Relaxed structures: LuHOSe

In LuHOSe, every Lu atom was replaced by Sc, In or Yb. Each began in the structure of LuHOSe, and the atoms and the lattice relaxed within its symmetry.

ScHOSe (P21/m), relaxed in MS2 (VASP):
{"group": "P2_1/m", "cell": {"a": 5.439, "b": 3.747, "c": 6.171, "beta": 113.87}, "sites": [["H", "2e", 0.3593, 0.25, 0.1055], ["O", "2e", 0.1735, 0.25, 0.0907], ["Sc", "2e", 0.1448, 0.75, 0.2712], ["Se", "2e", 0.306, 0.25, 0.634]]}

InHOSe (P21/m), relaxed in r2SCAN (VASP):
{"group": "P2_1/m", "cell": {"a": 6.066, "b": 3.797, "c": 6.359, "beta": 110.74}, "sites": [["H", "2e", 0.2107, 0.75, 0.3095], ["In", "2e", 0.244, 0.25, 0.9757], ["O", "2e", 0.1414, 0.75, 0.1448], ["Se", "2e", 0.3248, 0.75, 0.7131]]}

InHOSe (P21/m), relaxed in PBEsol (VASP):
{"group": "P2_1/m", "cell": {"a": 6.059, "b": 3.777, "c": 6.275, "beta": 110.93}, "sites": [["H", "2e", 0.2114, 0.75, 0.3172], ["In", "2e", 0.2441, 0.25, 0.9773], ["O", "2e", 0.1426, 0.75, 0.147], ["Se", "2e", 0.323, 0.75, 0.7098]]}

InHOSe (P21/m), relaxed in MS2 (VASP):
{"group": "P2_1/m", "cell": {"a": 6.057, "b": 3.782, "c": 6.35, "beta": 110.69}, "sites": [["H", "2e", 0.2092, 0.75, 0.3103], ["In", "2e", 0.2454, 0.25, 0.9789], ["O", "2e", 0.142, 0.75, 0.1451], ["Se", "2e", 0.3229, 0.75, 0.7137]]}

YbHOSe (P21/m), relaxed in PBEsol (VASP):
{"group": "P2_1/m", "cell": {"a": 5.568, "b": 3.871, "c": 6.285, "beta": 114.55}, "sites": [["H", "2e", 0.3566, 0.25, 0.1153], ["O", "2e", 0.1705, 0.25, 0.0962], ["Se", "2e", 0.3149, 0.25, 0.6477], ["Yb", "2e", 0.143, 0.75, 0.2757]]}

YbHOSe (P21/m), relaxed in MS2 (VASP):
{"group": "P2_1/m", "cell": {"a": 5.584, "b": 3.894, "c": 6.312, "beta": 114.43}, "sites": [["H", "2e", 0.3511, 0.25, 0.1124], ["O", "2e", 0.1689, 0.25, 0.0958], ["Se", "2e", 0.3138, 0.25, 0.6457], ["Yb", "2e", 0.1426, 0.75, 0.275]]}

ScHOSe (P21/m), held on the lattice of LuHOSe, relaxed in r2SCAN (VASP):
{"group": "P2_1/m", "cell": {"a": 5.6, "b": 3.93, "c": 6.342, "beta": 114.25}, "sites": [["H", "2e", 0.3433, 0.25, 0.1143], ["O", "2e", 0.161, 0.25, 0.0945], ["Sc", "2e", 0.1352, 0.75, 0.2684], ["Se", "2e", 0.3039, 0.25, 0.6281]]}

ScHOSe (P21/m), held on the lattice of LuHOSe, relaxed in PBEsol (VASP):
{"group": "P2_1/m", "cell": {"a": 5.567, "b": 3.877, "c": 6.297, "beta": 114.38}, "sites": [["H", "2e", 0.3531, 0.25, 0.1217], ["O", "2e", 0.1646, 0.25, 0.0945], ["Sc", "2e", 0.1326, 0.75, 0.2666], ["Se", "2e", 0.3037, 0.25, 0.627]]}

ScHOSe (P21/m), held on the lattice of LuHOSe, relaxed in MS2 (VASP):
{"group": "P2_1/m", "cell": {"a": 5.563, "b": 3.892, "c": 6.335, "beta": 113.9}, "sites": [["H", "2e", 0.3485, 0.25, 0.1143], ["O", "2e", 0.1646, 0.25, 0.0935], ["Sc", "2e", 0.1362, 0.75, 0.2686], ["Se", "2e", 0.3038, 0.25, 0.626]]}
